Relaxed structures from a DFT study of interstitial H near the interface of Si3N4 on the polar faces of Al0.25Ga0.75N

They can include metastable forms and reference structures, such as a clean host or a free molecule. Learned potentials proposed many of the starting structures, and made any amorphous part.

A periodic cell (Al40Ga110H43N292Si100, charge -1), relaxed in HSE06:
585
Lattice="11.0371 11.4701 0 -11.9201 11.4701 0 -0.3003 -0.2072 23.7841" pbc="T T T"
H -4.202 10.33 0.016
H 7.285 10.326 0.023
N 0.039 6.629 0.532
N -1.72 12.673 0.471
N 9.755 12.669 0.478
N -0.398 18.102 0.531
N -2.306 4.407 0.675
N -2.745 15.878 0.677
N 0.748 3.521 0.838
N 2.124 8.901 0.842
N -0.915 9.683 0.821
N -7.173 11.077 0.773
N 4.305 11.077 0.769
N -4.929 13.453 0.799
N 6.55 13.45 0.797
N -8.09 14.185 0.833
N 3.393 14.186 0.823
N 0.313 14.993 0.83
N -5.83 16.498 0.764
N 5.649 16.498 0.756
N 1.68 20.374 0.843
N -1.359 21.153 0.828
N -3.174 7.374 0.914
N -6.235 8.044 0.908
N 5.244 8.043 0.913
N -3.615 18.844 0.919
N 3.1 5.807 0.959
N -4.009 10.425 1.001
N 7.469 10.422 1.009
N -10.286 11.888 0.959
N 1.196 11.888 0.953
N 2.66 17.28 0.955
Ga -3.176 13.97 1.241
Ga 8.3 13.969 1.245
Ga -1.338 7.859 1.328
Al -2.227 10.972 1.311
Al 9.249 10.97 1.323
Ga -1.779 19.328 1.332
Al 0.403 1.679 1.36
Ga -0.529 4.872 1.393
Ga -3.646 5.575 1.437
Ga 1.787 7.051 1.371
Al 0.839 10.192 1.419
Ga -5.383 11.749 1.424
Ga 6.094 11.747 1.425
Ga -8.559 12.364 1.436
Ga 2.923 12.366 1.43
Al -0.034 13.151 1.353
Ga -6.234 14.664 1.397
Ga 5.247 14.663 1.391
Ga 2.141 15.567 1.449
Ga -0.965 16.343 1.389
Ga -4.085 17.045 1.44
Al 4.323 17.74 1.447
Ga 1.347 18.523 1.371
Al 0.395 21.662 1.424
Ga 2.577 4.096 1.456
Al 4.763 6.27 1.452
Ga -4.491 8.635 1.536
Ga 6.987 8.632 1.546
Ga -7.579 9.33 1.493
Ga 3.901 9.331 1.494
N -2.252 10.942 3.226
N 9.225 10.941 3.238
N -3.129 13.992 3.248
N 0.354 1.76 3.274
N -2.689 2.519 3.251
N -0.517 4.85 3.305
N -1.376 7.844 3.286
N 0.862 10.079 3.324
N -0.084 13.232 3.266
N 5.22 14.797 3.349
N -0.956 16.322 3.301
N -1.819 19.315 3.292
N 0.417 21.55 3.329
N 2.572 4.059 3.403
N -3.654 5.552 3.36
N -6.653 6.335 3.366
N 4.825 6.333 3.372
N 1.731 7.115 3.366
N -4.531 8.62 3.443
N -7.583 9.327 3.416
N 3.897 9.325 3.417
N -5.395 11.682 3.368
N 6.084 11.68 3.37
N -8.43 12.431 3.381
N 3.053 12.43 3.376
N -6.261 14.798 3.354
N 2.135 15.529 3.394
N -4.095 17.022 3.364
N 1.29 18.588 3.365
N 6.947 8.618 3.452
Ga -2.278 4.29 3.949
Al 3.04 5.834 3.92
Ga -0.933 9.651 3.923
Ga -10.237 11.922 3.917
Ga 1.246 11.922 3.911
Ga -1.823 12.718 3.933
Ga 9.652 12.717 3.945
Ga -4.923 13.491 3.925
Ga 6.553 13.489 3.929
Ga -2.716 15.763 3.948
Al 2.599 17.304 3.914
Ga -1.376 21.121 3.933
Ga 0.8 3.526 3.965
Ga -0.035 6.611 3.99
Ga -3.149 7.347 3.97
Al -6.263 8.086 4.006
Al 5.214 8.083 4.015
Al 2.139 8.856 3.993
Ga -4.026 10.441 3.964
Ga 7.45 10.44 3.974
Ga -7.136 11.149 4.032
Ga 4.343 11.148 4.035
Ga -8.019 14.231 3.987
Ga 3.462 14.231 3.984
Ga 0.363 14.998 3.958
Al -5.832 16.532 3.974
Al 5.646 16.53 3.97
Ga -0.475 18.083 3.99
Ga -3.591 18.816 3.979
Al 1.696 20.328 3.994
N 2.998 5.849 5.846
N 2.553 17.32 5.837
N -1.388 1.234 5.896
N 0.771 3.551 5.918
N -2.229 4.303 5.896
N -5.374 5.051 5.853
N -0.033 6.563 5.938
N -3.144 7.37 5.902
N -6.287 8.143 5.881
N 5.191 8.135 5.893
N -9.316 8.86 5.892
N 2.166 8.854 5.891
N -0.946 9.656 5.87
N -4.057 10.465 5.912
N 7.419 10.462 5.923
N -10.231 11.938 5.888
N 1.253 11.937 5.881
N -1.827 12.705 5.882
N -4.934 13.439 5.895
N 6.542 13.435 5.897
N -8.028 14.23 5.927
N 3.455 14.228 5.921
N 0.335 15.025 5.909
N -2.667 15.779 5.896
N -5.813 16.521 5.859
N -0.475 18.037 5.938
N -3.587 18.837 5.913
N -1.388 21.127 5.882
N -7.112 11.141 5.979
N 4.368 11.135 5.982
Ga -2.727 2.504 6.522
Ga 2.565 4.059 6.522
Al -0.501 4.807 6.524
Ga -3.605 5.567 6.488
Ga -6.71 6.334 6.502
Ga 4.772 6.328 6.519
Al 1.721 7.099 6.491
Ga -1.367 7.88 6.529
Ga -4.504 8.653 6.497
Ga 6.973 8.651 6.51
Al -7.586 9.376 6.516
Al 3.894 9.371 6.526
Ga 0.831 10.148 6.533
Ga -10.65 10.152 6.547
Ga -2.267 10.924 6.535
Ga 9.207 10.923 6.547
Al -5.373 11.694 6.525
Al 6.103 11.693 6.538
Ga -0.059 13.218 6.541
Ga -3.158 13.977 6.508
Ga -6.254 14.737 6.532
Ga 5.225 14.736 6.54
Ga 2.131 15.527 6.521
Al -0.935 16.279 6.521
Ga -4.046 17.035 6.5
Al 1.28 18.571 6.488
Ga -1.809 19.349 6.536
Ga 0.378 1.744 6.558
Ga -8.472 12.444 6.56
Ga 3.013 12.444 6.562
N -0.495 4.797 8.418
N -3.647 5.57 8.415
N -6.662 6.346 8.448
N 1.724 7.101 8.38
N -4.533 8.642 8.437
N 3.922 9.335 8.414
N -7.562 9.351 8.402
N -5.384 11.702 8.426
N 6.091 11.699 8.437
N -3.164 13.984 8.447
N -0.925 16.27 8.415
N -4.092 17.032 8.435
N 1.282 18.578 8.374
N 0.408 1.71 8.524
N -2.737 2.509 8.462
N 2.605 4.017 8.481
N 4.825 6.324 8.477
N -1.374 7.919 8.467
N 6.943 8.633 8.451
N -10.637 10.199 8.515
N 0.842 10.185 8.494
N -2.265 10.924 8.483
N 9.207 10.921 8.495
N -8.504 12.486 8.518
N 2.98 12.481 8.516
N -0.032 13.186 8.498
N -6.293 14.765 8.488
N 5.189 14.772 8.491
N 2.175 15.484 8.476
N -1.817 19.386 8.475
Ga -2.293 4.317 9.031
Al -5.379 5.069 9.028
Ga -0.043 6.61 9.025
Ga -3.167 7.373 9.01
Al -6.26 8.115 9.02
Al 5.221 8.099 9.039
Ga -2.716 15.79 9.029
Ga -0.477 18.081 9.028
Ga -3.609 18.839 9.026
Ga -1.403 1.244 9.112
Ga 0.835 3.524 9.131
Ga 3.019 5.823 9.094
Ga -9.325 8.868 9.108
Ga 2.154 8.866 9.111
Ga -4.051 10.424 9.075
Ga 7.418 10.419 9.092
Ga 4.308 11.145 9.073
Ga -7.17 11.153 9.055
Al 1.261 11.925 9.126
Ga -1.831 12.716 9.098
Ga -4.939 13.483 9.088
Ga 6.52 13.479 9.13
Al -8.028 14.24 9.101
Al 3.462 14.236 9.125
Ga 0.41 14.991 9.128
Al -5.813 16.513 9.053
Ga 2.581 17.294 9.085
Ga -0.918 9.701 9.185
Al -10.21 11.933 9.161
Ga -1.365 21.17 9.191
N -5.358 5.097 10.885
N -0.023 6.645 10.949
N -3.134 7.408 10.917
N -6.271 8.149 10.901
N 5.213 8.09 10.927
N -5.789 16.478 10.945
N -3.578 18.857 10.934
N -2.301 4.32 10.955
N 2.963 5.848 11.041
N -4.046 10.438 11.034
N 7.427 10.414 11.044
N -7.213 11.089 10.992
N 4.256 11.056 11.004
N 1.188 11.904 11.004
N -1.858 12.775 11.037
N 3.471 14.231 11.02
N -8.023 14.252 11
N -2.715 15.791 10.952
N 2.522 17.322 11.019
N -0.453 18.12 10.951
N -1.423 1.301 11.051
N 0.81 3.505 11.126
N -9.298 8.827 11.075
N 2.179 8.81 11.079
N -10.243 11.933 11.078
N -4.881 13.47 11.057
N 6.568 13.456 11.101
N 0.386 14.967 11.119
N -0.926 9.756 11.202
N -1.365 21.225 11.205
Ga -0.527 4.87 11.526
Ga -0.933 16.337 11.524
Al 0.34 1.714 11.641
Al -2.718 2.581 11.59
Ga -3.636 5.648 11.56
Ga -6.703 6.337 11.552
Ga 4.783 6.276 11.564
Ga -1.383 7.909 11.605
Ga -4.494 8.624 11.552
Ga 6.983 8.605 11.584
Al -7.555 9.318 11.596
Al 3.931 9.276 11.621
Ga 6.004 11.63 11.64
Ga -5.452 11.659 11.585
Al -0.085 13.172 11.622
Al -3.128 14.057 11.573
Ga -6.254 14.709 11.625
Ga -4.052 17.091 11.584
Ga -1.818 19.371 11.611
Al 1.664 7.077 11.679
Ga -2.342 11.038 11.742
Ga 9.127 11.026 11.75
Ga 2.969 12.427 11.679
Ga -8.458 12.455 11.698
Ga 5.232 14.801 11.692
Al 1.241 18.551 11.674
Ga 2.593 4.066 11.783
Ga 2.185 15.531 11.793
Ga -10.546 10.129 11.863
Ga 0.942 10.13 11.853
H 0.243 1.499 13.218
H 2.766 12.317 13.212
H -0.187 12.948 13.202
H -8.248 12.583 13.279
N -2.52 2.927 13.394
N 5.678 11.126 13.447
N -5.805 11.52 13.423
N -2.952 14.408 13.379
N -0.702 5.197 13.451
N -3.407 5.791 13.482
N 5.019 6.076 13.459
N -6.665 6.38 13.451
N -1.492 7.819 13.498
N 6.988 8.254 13.474
N -4.485 8.352 13.451
N 5.315 15.257 13.522
N -1.093 16.667 13.455
N -3.824 17.218 13.497
N 0.96 18.659 13.544
N -1.925 19.273 13.506
N 1.384 7.13 13.552
N 4.047 8.638 13.566
N -7.435 8.886 13.565
N 2.934 4.267 13.663
N -6.352 14.605 13.74
N 2.523 15.798 13.657
H 6.186 15.764 13.659
N 1.562 9.797 13.823
N -9.948 9.855 13.814
N 8.62 11.414 13.786
N -2.885 11.477 13.807
H 4.33 13.388 13.824
H -0.042 4.529 13.873
Si -2.35 4.56 13.924
H 4.282 9.576 13.93
H -7.298 9.839 13.929
H -5.385 14.876 13.949
Si -2.736 16.025 13.926
H -0.424 16.002 13.876
Si -3.095 7.433 14.003
Si -6.027 7.797 14.034
Si -3.515 18.854 14.018
Si -0.228 6.833 14.113
Si 5.489 7.585 14.057
Si 4.13 16.308 14.145
Si -0.636 18.312 14.118
Si -7.385 16.107 14.222
H 0.421 2.641 14.297
Si 2.38 8.32 14.32
H 9.387 10.96 14.333
H 0.051 14.1 14.31
Si 1.948 19.863 14.303
H -2.149 10.977 14.353
Si 7.024 11.013 14.479
Si -4.507 11.199 14.486
Si 5.122 12.42 14.505
Si -6.283 12.835 14.465
Si 8.349 13.147 14.54
Si -3.054 13.196 14.57
N 0.526 3.376 15.006
N 0.156 14.843 15.009
Si 2.148 3.889 15.124
Si -10.609 10.613 15.118
Si 0.916 10.582 15.123
N 6.786 12.707 15.065
Si 1.788 15.362 15.116
N -4.635 12.869 15.158
N 1.105 12.249 15.406
N -10.422 12.281 15.398
N -0.788 10.633 15.546
N -2.299 4.328 15.593
N -2.679 15.772 15.591
N -1.269 22.119 15.551
N -5.795 7.711 15.745
N -3.019 7.865 15.717
N -8.571 14.204 15.71
N 2.955 14.173 15.703
N -3.448 19.272 15.731
N -1.428 1.823 15.766
N 5.691 7.603 15.772
N -4.878 10.204 15.798
N -7.255 11.953 15.766
N -1.791 13.298 15.766
N -0.397 6.781 15.868
N 6.639 10.11 15.862
N 4.187 11.748 15.868
N 4.234 16.348 15.916
N -0.812 18.249 15.873
Si -0.902 3.446 16.012
N 2.816 8.024 16.016
N -8.671 8.072 15.998
Si -1.261 14.916 16.018
N -7.241 16.291 15.955
Si -0.133 0.81 16.148
Si -0.516 12.261 16.141
Si -8.91 12.644 16.144
H -2.442 5.124 16.196
Si 2.606 12.618 16.173
H -2.845 16.559 16.202
N 1.922 5.232 16.258
Si 7.045 8.516 16.331
Si -4.44 8.61 16.297
N 1.514 16.709 16.264
Si -1.677 7.584 16.748
Si -7.11 7.946 16.744
Si 4.373 7.873 16.766
N -10.208 10.029 16.754
N 1.303 9.997 16.767
Si 5.281 10.761 16.849
Si -6.208 10.878 16.779
Si -7.405 14.8 16.845
Si 4.128 14.827 16.774
Si -2.099 19.03 16.758
H -5.508 13.533 16.941
H 5.951 13.451 16.863
Si 0.468 5.733 17.005
Si 0.065 17.207 17.008
Si 3.411 5.367 17.066
Si 3.012 16.867 17.051
Si -0.347 10.186 17.162
Si -0.819 21.668 17.163
Si -8.972 9.174 17.441
N -7.242 9.595 17.384
N -0.44 4.195 17.46
Si 2.521 9.123 17.464
N 4.271 9.475 17.466
N 5.258 13.799 17.529
N -0.84 15.673 17.47
N -6.242 13.828 17.589
H -4.675 6.059 17.695
H -5.105 17.507 17.715
N -1.174 8.907 17.798
N -9.323 12.802 17.798
N 2.151 12.822 17.805
N -1.619 20.373 17.798
N -0.164 0.312 17.873
N -2.082 6.433 17.942
N -0.573 11.771 17.87
N 4.034 6.661 17.969
N 7.096 8.714 18.045
N -4.394 8.779 18.012
N -5.074 11.598 18.043
N 3.105 15.47 18.043
N -2.509 17.885 17.956
N 3.609 18.188 17.95
N 3.476 3.982 18.067
N 6.408 11.553 18.054
H -9.893 12.068 18.187
H 1.568 12.106 18.206
N 0.599 6.727 18.442
N 0.165 18.208 18.445
H -3.155 13.6 18.495
H 8.292 13.601 18.531
Si -3.553 5.995 18.646
Si 7.374 10.324 18.747
Si -4.108 10.367 18.738
Si -3.98 17.452 18.664
Si -9.256 14.178 18.805
Si 2.258 14.211 18.779
Si -1.429 3.879 18.904
Si -1.851 15.352 18.901
N -1.847 2.199 18.999
Si -6.018 12.747 19.018
Si 5.464 12.747 18.985
N -2.263 13.67 18.974
N -3.128 4.432 19.193
Si -0.917 6.505 19.226
N -9.369 8.846 19.183
N 2.099 8.823 19.202
N -3.561 15.885 19.204
Si -1.344 17.971 19.237
Si -1.547 12.148 19.276
Si 9.909 12.145 19.291
N -2.499 10.67 19.361
N 8.976 10.652 19.374
Si -1.369 9.292 19.494
Si -1.808 20.753 19.497
Si -4.976 8.13 19.569
Si 6.497 8.091 19.6
Si 4.262 6.257 19.684
Si 3.835 17.754 19.663
N 1.288 3.014 19.828
Si 1.595 7.246 19.794
N -6.941 11.404 19.82
N 4.54 11.4 19.808
N 0.88 14.504 19.817
Si 1.167 18.733 19.782
N -0.555 4.966 19.93
N -0.983 16.436 19.937
N -8.115 13.759 19.994
N 3.376 13.763 19.98
N -6.501 16.362 20.034
N 4.986 16.382 20.03
N 2.551 5.839 20.137
N -3.982 6.863 20.099
N -6.581 7.93 20.123
N 4.89 7.895 20.145
N 2.129 17.33 20.122
N -4.418 18.301 20.127
N -1.58 7.767 20.173
N 6.635 9.726 20.185
N -4.838 9.757 20.175
N -5.526 13.947 20.233
N 5.953 13.958 20.2
N -2.021 19.231 20.179
Si -4.376 4.055 20.286
Si -4.816 15.517 20.298
Si -9.759 10.055 20.427
Si 1.718 10.053 20.431
N -9.785 11.781 20.368
N 1.7 11.78 20.365
N -0.466 21.349 20.448
Si 1.116 4.644 20.468
N -0.028 9.884 20.453
Si 0.694 16.124 20.464
Si 3.334 12.201 20.647
Si -7.028 14.827 20.619
Si 4.455 14.839 20.602
Si -6.692 9.74 20.655
Si 4.782 9.73 20.654
Si -8.152 12.195 20.662
Si 1.122 1.589 20.913
Si 0.697 13.072 20.895
N -0.495 0.922 21.01
H -0.382 10.702 20.961
N -0.924 12.409 20.996
H -0.826 22.16 20.964
Si -2.788 7.369 21.318
Si -3.223 18.83 21.33
N 0.692 7.351 21.406
H 0.151 8.213 21.355
N 0.261 18.826 21.399
H -0.284 19.686 21.35
N -8.335 9.885 21.523
N 3.142 9.88 21.524
Si -4.212 10.088 21.771
Si 7.261 10.075 21.777
N -4.132 4.315 22.028
N -3.539 11.742 22.022
N 7.931 11.732 22.029
N -4.572 15.784 22.038
N 0.763 4.817 22.183
N -1.938 6.022 22.213
N -3.278 8.736 22.177
N 8.202 8.727 22.186
N 0.34 16.295 22.18
N -2.369 17.489 22.218
N -5.944 10.147 22.26
N 5.531 10.14 22.261
H -4.344 12.292 22.337
H 7.124 12.278 22.347
N -7.856 12.406 22.339
N 3.63 12.407 22.327
N -7.412 15.106 22.274
N 4.07 15.111 22.26
Si -1.672 1.245 22.384
N 1.663 2.29 22.399
N -1.375 3.024 22.386
H -6.009 6.139 22.388
H 5.463 6.132 22.39
Si -2.102 12.723 22.373
N 1.23 13.765 22.389
N -1.809 14.501 22.382
Si -0.173 6.23 22.494
Si -0.602 17.702 22.492
Si -2.524 4.397 22.686
Si -2.961 15.869 22.689
Si -7.425 10.825 22.808
Si 4.052 10.825 22.803
Si -6.157 16.214 22.792
Si 5.322 16.218 22.784
Si 0.362 3.34 22.898
Si -8.502 13.878 22.897
Si 2.984 13.88 22.886
Si -0.069 14.816 22.89
H 1.894 8.682 23.606
H -1.262 9.457 23.583
H 1.448 20.156 23.607
H -1.709 20.928 23.59
H -3.526 7.332 23.688
H -6.507 7.89 23.673
H 4.976 7.889 23.678
H -3.969 18.808 23.695
